Relaxed crystal structures

NbOI2Cl (C2), relaxed in optB86b-vdW:
{"group": "C2", "cell": {"a": 14.26, "b": 3.862, "c": 11.788, "beta": 117.94}, "sites": [["Nb", "4c", 0.1125, 0, 0.1793], ["O", "4c", 0.1054, 0.5145, 0.1694], ["I", "4c", 0.1064, 0.0176, 0.4022], ["I", "4c", 0.1783, 0.5179, 0.7361], ["Cl", "4c", 0.0887, 0.0205, 0.9495]]}

NbO2I (P21/m), relaxed in optB86b-vdW:
{"group": "P2_1/m", "cell": {"a": 3.918, "b": 3.776, "c": 10.651, "beta": 100.72}, "sites": [["Nb", "2e", 0.1106, 0.25, 0.1331], ["O", "2e", 0.5787, 0.25, 0.1468], ["O", "2e", 0.026, 0.75, 0.0647], ["I", "2e", 0.1757, 0.75, 0.3513]]}

AlNbO4 (C2/m), relaxed in optB86b-vdW:
{"group": "C2/m", "cell": {"a": 12.196, "b": 3.777, "c": 6.506, "beta": 107.82}, "sites": [["Al", "4i", 0.2018, 0, 0.3229], ["Nb", "4i", 0.1046, 0, 0.7355], ["O", "4i", 0.1405, 0, 0.0255], ["O", "4i", 0.2633, 0, 0.6425], ["O", "4i", 0.0572, 0, 0.3631], ["O", "4i", 0.3579, 0, 0.2974]]}

NbBO4 (I41/amd), relaxed in optB86b-vdW:
{"group": "I4_1/amd", "origin": 2, "cell": {"a": 6.247, "c": 5.505}, "sites": [["Nb", "4a", 0, 0.75, 0.125], ["B", "4b", 0, 0.25, 0.375], ["O", "16h", 0, 0.0713, 0.1999]]}

CsNbB2O6 (Cm), relaxed in optB86b-vdW:
{"group": "Cm", "cell": {"a": 9.861, "b": 7.617, "c": 3.964, "beta": 94.39}, "sites": [["Cs", "2a", 0.612, 0, 0.5], ["Nb", "2a", -0.0006, 0, 0.0288], ["B", "4b", 0.2879, 0.163, -0.0252], ["O", "2a", -0.0011, 0, 0.4856], ["O", "4b", 0.1525, 0.1769, 1.0127], ["O", "2a", 0.354, 0, -0.0441], ["O", "4b", 0.3658, 0.3096, -0.0475]]}

KNbB2O6 (Cm), relaxed in optB86b-vdW:
{"group": "Cm", "cell": {"a": 9.703, "b": 7.444, "c": 3.93, "beta": 102.49}, "sites": [["K", "2a", 0.595, 0, 0.45], ["Nb", "2a", -0.0044, 0, -0.1159], ["B", "4b", 0.2833, 0.1666, 0.8503], ["O", "2a", -0.001, 0, 0.3453], ["O", "4b", 0.1524, 0.1853, -0.0827], ["O", "2a", 0.3535, 0, 0.865], ["O", "4b", 0.3535, 0.3101, 0.7547]]}

NbO2Cl (P21/m), relaxed in optB86b-vdW:
{"group": "P2_1/m", "cell": {"a": 3.866, "b": 3.639, "c": 9.34, "beta": 102.59}, "sites": [["Nb", "2e", 0.1032, 0.25, 0.159], ["O", "2e", 0.5815, 0.25, 0.1825], ["O", "2e", -0.0105, 0.75, 0.0693], ["Cl", "2e", 0.1785, 0.75, 0.3659]]}

KNbB2O6 (R-3), relaxed in optB86b-vdW:
{"group": "R-3", "cell": {"a": 5.089, "c": 16.61}, "sites": [["K", "3a", 0, 0, 0], ["Nb", "3b", 0, 0, 0.5], ["B", "6c", 0, 0, 0.2351], ["O", "18f", 0.2075, -0.0986, 0.2359]]}

NaNbMoO6 (Cm), relaxed in optB86b-vdW:
{"group": "Cm", "cell": {"a": 9.791, "b": 3.768, "c": 7.274, "beta": 113.48}, "sites": [["Na", "2a", 0, 0, 0], ["Nb", "2a", 0.1911, 0, 0.6536], ["Mo", "2a", 0.8311, 0, 0.383], ["O", "2a", 0.984, 0, 0.3161], ["O", "2a", 0.0148, 0, 0.6878], ["O", "2a", 0.332, 0, 0.8982], ["O", "2a", 0.6811, 0, 0.1544], ["O", "2a", 0.3179, 0, 0.4475], ["O", "2a", 0.7046, 0, 0.5683]]}

NbO2Cl (P21/m), relaxed in optB86b-vdW:
{"group": "P2_1/m", "cell": {"a": 3.971, "b": 3.833, "c": 9.876, "beta": 101.22}, "sites": [["Nb", "2e", 0.1374, 0.25, 0.1377], ["O", "2e", 0.584, 0.25, 0.1334], ["O", "2e", 0.0494, 0.75, 0.0865], ["Cl", "2e", 0.1867, 0.25, 0.3731]]}

NbMoO5Cl (Pm), relaxed in r2SCAN+rVV10:
{"group": "Pm", "cell": {"a": 3.942, "b": 3.74, "c": 8.657, "beta": 102}, "sites": [["Nb", "1a", 0.149, 0, 0.162], ["Mo", "1b", 0.8483, 0.5, 0.834], ["O", "1a", 0.5948, 0, 0.1518], ["O", "1b", 0.0562, 0.5, 0.0994], ["O", "1b", 0.4185, 0.5, 0.8543], ["O", "1a", 0.9535, 0, 0.8951], ["O", "1b", 0.813, 0.5, 0.6385], ["Cl", "1a", 0.2128, 0, 0.43]]}

NbWO5Cl (Pm), relaxed in r2SCAN+rVV10:
{"group": "Pm", "cell": {"a": 3.87, "b": 3.747, "c": 8.819, "beta": 101.69}, "sites": [["Nb", "1a", 0.145, 0, 0.162], ["W", "1b", 0.883, 0.5, 0.8344], ["O", "1a", 0.6002, 0, 0.1466], ["O", "1b", 0.0634, 0.5, 0.0979], ["O", "1b", 0.4322, 0.5, 0.8577], ["O", "1a", 0.9651, 0, 0.8928], ["O", "1b", 0.8267, 0.5, 0.639], ["Cl", "1a", 0.2223, 0, 0.4238]]}

NbMoO5Cl (Pm), relaxed in optB86b-vdW:
{"group": "Pm", "cell": {"a": 3.951, "b": 3.757, "c": 8.774, "beta": 101.91}, "sites": [["Nb", "1a", 0.147, 0, 0.162], ["Mo", "1b", 0.8526, 0.5, 0.8371], ["O", "1a", 0.5955, 0, 0.1524], ["O", "1b", 0.0566, 0.5, 0.0999], ["O", "1b", 0.4206, 0.5, 0.8573], ["O", "1a", 0.9552, 0, 0.8971], ["O", "1b", 0.8159, 0.5, 0.6425], ["Cl", "1a", 0.212, 0, 0.4269]]}

NbO2Cl (Ama2), relaxed in optB86b-vdW:
{"group": "Ama2", "cell": {"a": 3.66, "b": 18.182, "c": 3.878}, "sites": [["Nb", "4b", 0.25, 0.0795, 0.035], ["O", "4b", 0.25, 0.0895, 0.5], ["O", "4b", 0.25, 0.9654, 0.9974], ["Cl", "4b", 0.25, 0.817, -0.0068]]}

NbO2Cl (Ama2), relaxed in optB86b-vdW:
{"group": "Ama2", "cell": {"a": 3.833, "b": 19.502, "c": 3.938}, "sites": [["Nb", "4b", 0.25, 0.0695, 0.048], ["O", "4b", 0.25, 0.0672, 0.5043], ["O", "4b", 0.25, 0.9569, 0.0013], ["Cl", "4b", 0.25, 0.1866, 0.9903]]}
